Relaxed surfaces of FeCo5 (Cmmm)

Miller indices refer to the conventional cell with roughly a = 3.5 Å, b = 10.7 Å, c = 3.5 Å. A slab's termination, or an adsorbate's site, needn't be the most stable one. Unless it was free, the lattice is the bulk crystal's, which may come from another functional.

A (131) slab (25 Co and 5 Fe atoms, net moment 55.9 μB), relaxed in RPBE:
30
Lattice="5.033 0 0 -1.2628 6.5908 0 0 0 22.4411" pbc="T T F"
Co 1.254 0.67 7.133
Co 3.769 0.674 7.133
Fe -0.007 2.884 7.117
Co 3.76 5.103 7.136
Co 2.512 2.903 7.156
Co 1.258 5.102 7.153
Co -0.003 1.444 9.143
Co -0.007 5.804 9.124
Co 2.511 5.814 9.123
Fe 2.511 1.439 9.162
Co 1.251 3.665 9.169
Co 3.771 3.677 9.168
Fe 0 0 11.221
Co 2.516 0 11.221
Co 1.257 2.231 11.248
Co 3.773 2.22 11.233
Co -0.003 4.371 11.208
Co 2.513 4.36 11.193
Co 1.259 0.777 13.318
Co 3.777 0.786 13.318
Co -0.001 2.914 13.273
Co 2.519 2.925 13.272
Co 3.773 5.147 13.298
Fe 1.259 5.151 13.279
Co 0.01 1.487 15.305
Co 2.512 1.489 15.288
Co 1.258 3.688 15.285
Fe 3.777 3.707 15.325
Co 0.001 5.916 15.308
Co 2.516 5.921 15.308

A (131) slab with O added as an adsorbate (50 Co, 10 Fe and 1 O atoms, net moment 112.2 μB), relaxed in RPBE with the first 36 atoms held:
61
Lattice="3.7702 6.5908 0 -6.2958 6.5908 0 0 0 22.4411" pbc="T T F"
Co -2.521 2.903 5.906
Fe -0.007 2.884 5.867
Co -3.775 5.102 5.903
Co -1.273 5.103 5.886
Co 1.258 5.102 5.903
Co -5.041 7.261 5.883
Co -2.526 7.265 5.883
Co -0.008 7.261 5.883
Co 2.506 7.265 5.883
Co -3.784 9.494 5.906
Fe -1.27 9.475 5.867
Co -2.536 11.694 5.886
Co -0.003 1.444 7.893
Co -1.262 3.677 7.918
Co 1.251 3.665 7.919
Co -5.04 5.804 7.874
Co -2.521 5.814 7.873
Co -0.007 5.804 7.874
Co 2.511 5.814 7.873
Fe -3.784 8.03 7.912
Co -1.266 8.035 7.893
Fe 1.249 8.03 7.912
Co -2.524 10.268 7.918
Co -0.011 10.256 7.919
Co -2.52 4.36 9.943
Co -3.783 10.951 9.943
Fe 0 0 9.971
Co -1.26 2.22 9.983
Co 1.257 2.231 9.998
Co -0.003 4.371 9.958
Co -3.779 6.591 9.971
Fe -1.263 6.591 9.971
Co 1.254 6.591 9.971
Co -2.523 8.811 9.983
Co -0.005 8.822 9.998
Co -1.265 10.961 9.958
Co -2.521 2.928 12.016
Co -0.004 2.918 12.02
Co -1.262 5.149 12.028
Fe -3.775 5.153 12.011
Co -5.037 7.371 12.036
Co -2.521 7.38 12.047
Co -1.273 9.517 12.036
Fe 1.256 5.152 12.081
Co -0.009 7.374 12.054
Co 2.509 7.372 12.067
Co -3.785 9.532 12.059
Co -2.536 11.74 12.085
Co 0.015 1.478 14.017
Co -5.006 5.92 14.015
Co -2.512 5.902 14.028
Co -0.041 5.943 14.045
Co -3.772 8.039 14.003
Co -1.254 8.078 14.038
Co 1.244 8.087 14.024
Co 0.008 10.278 14.026
Fe -1.249 3.698 14.051
Co 1.231 3.653 14.15
Co 2.511 5.969 14.187
Fe -2.473 10.272 14.181
O 2.512 4.44 15.285

A (131) slab with O added as an adsorbate (50 Co, 10 Fe and 1 O atoms, net moment 112.1 μB), relaxed in RPBE with the first 36 atoms held:
61
Lattice="3.7702 6.5908 0 -6.2958 6.5908 0 0 0 22.4411" pbc="T T F"
Co -2.521 2.903 5.906
Fe -0.007 2.884 5.867
Co -3.775 5.102 5.903
Co -1.273 5.103 5.886
Co 1.258 5.102 5.903
Co -5.041 7.261 5.883
Co -2.526 7.265 5.883
Co -0.008 7.261 5.883
Co 2.506 7.265 5.883
Co -3.784 9.494 5.906
Fe -1.27 9.475 5.867
Co -2.536 11.694 5.886
Co -0.003 1.444 7.893
Co -1.262 3.677 7.918
Co 1.251 3.665 7.919
Co -5.04 5.804 7.874
Co -2.521 5.814 7.873
Co -0.007 5.804 7.874
Co 2.511 5.814 7.873
Fe -3.784 8.03 7.912
Co -1.266 8.035 7.893
Fe 1.249 8.03 7.912
Co -2.524 10.268 7.918
Co -0.011 10.256 7.919
Co -2.52 4.36 9.943
Co -3.783 10.951 9.943
Fe 0 0 9.971
Co -1.26 2.22 9.983
Co 1.257 2.231 9.998
Co -0.003 4.371 9.958
Co -3.779 6.591 9.971
Fe -1.263 6.591 9.971
Co 1.254 6.591 9.971
Co -2.523 8.811 9.983
Co -0.005 8.822 9.998
Co -1.265 10.961 9.958
Co -2.517 2.936 12.025
Fe 1.263 5.146 12.031
Fe -3.78 5.154 12.028
Co -0.004 7.368 12.048
Co -3.785 9.524 12.028
Co -1.268 9.505 12.016
Co -2.525 11.739 12.032
Co -0.008 2.923 12.057
Co -1.27 5.144 12.051
Co -5.048 7.373 12.075
Co -2.523 7.38 12.056
Co 2.521 7.384 12.071
Co -5.034 5.903 14.046
Co -2.53 5.914 14.043
Co -0.016 5.943 14.025
Co 2.515 5.913 14.023
Co -3.744 8.05 14.025
Co -1.261 8.086 14.037
Co 1.214 8.065 14.014
Co -0.011 10.281 14.028
Co 0.005 1.429 14.13
Co 1.297 3.718 14.12
Fe -2.509 10.3 14.056
Fe -1.299 3.721 14.168
O 0.004 2.943 15.254

A (131) slab with O added as an adsorbate (50 Co, 10 Fe and 1 O atoms, net moment 112.1 μB), relaxed in RPBE with the first 36 atoms held:
61
Lattice="3.7702 6.5908 0 -6.2958 6.5908 0 0 0 22.4411" pbc="T T F"
Co -2.521 2.903 5.906
Fe -0.007 2.884 5.867
Co -3.775 5.102 5.903
Co -1.273 5.103 5.886
Co 1.258 5.102 5.903
Co -5.041 7.261 5.883
Co -2.526 7.265 5.883
Co -0.008 7.261 5.883
Co 2.506 7.265 5.883
Co -3.784 9.494 5.906
Fe -1.27 9.475 5.867
Co -2.536 11.694 5.886
Co -0.003 1.444 7.893
Co -1.262 3.677 7.918
Co 1.251 3.665 7.919
Co -5.04 5.804 7.874
Co -2.521 5.814 7.873
Co -0.007 5.804 7.874
Co 2.511 5.814 7.873
Fe -3.784 8.03 7.912
Co -1.266 8.035 7.893
Fe 1.249 8.03 7.912
Co -2.524 10.268 7.918
Co -0.011 10.256 7.919
Co -2.52 4.36 9.943
Co -3.783 10.951 9.943
Fe 0 0 9.971
Co -1.26 2.22 9.983
Co 1.257 2.231 9.998
Co -0.003 4.371 9.958
Co -3.779 6.591 9.971
Fe -1.263 6.591 9.971
Co 1.254 6.591 9.971
Co -2.523 8.811 9.983
Co -0.005 8.822 9.998
Co -1.265 10.961 9.958
Co -2.517 2.92 12.004
Co 0.006 2.914 12.028
Fe -3.776 5.149 12.023
Co -3.788 9.52 12.031
Co -1.263 9.499 12.01
Co -1.258 5.154 12.053
Fe 1.255 5.151 12.065
Co -5.037 7.369 12.051
Co -2.521 7.38 12.057
Co -0.007 7.357 12.075
Co 2.513 7.369 12.072
Co -2.53 11.745 12.056
Co 0.021 1.48 14.023
Fe -1.289 3.692 14.047
Co -5.026 5.919 14.043
Co -2.526 5.92 14.046
Co -3.784 8.067 14.021
Co -1.266 8.075 14.036
Co 1.246 8.129 14.022
Co -0.014 10.291 14.021
Co 1.262 3.647 14.136
Fe -2.478 10.277 14.057
Co -0.052 5.944 14.156
Co 2.56 5.946 14.151
O 1.26 5.156 15.235
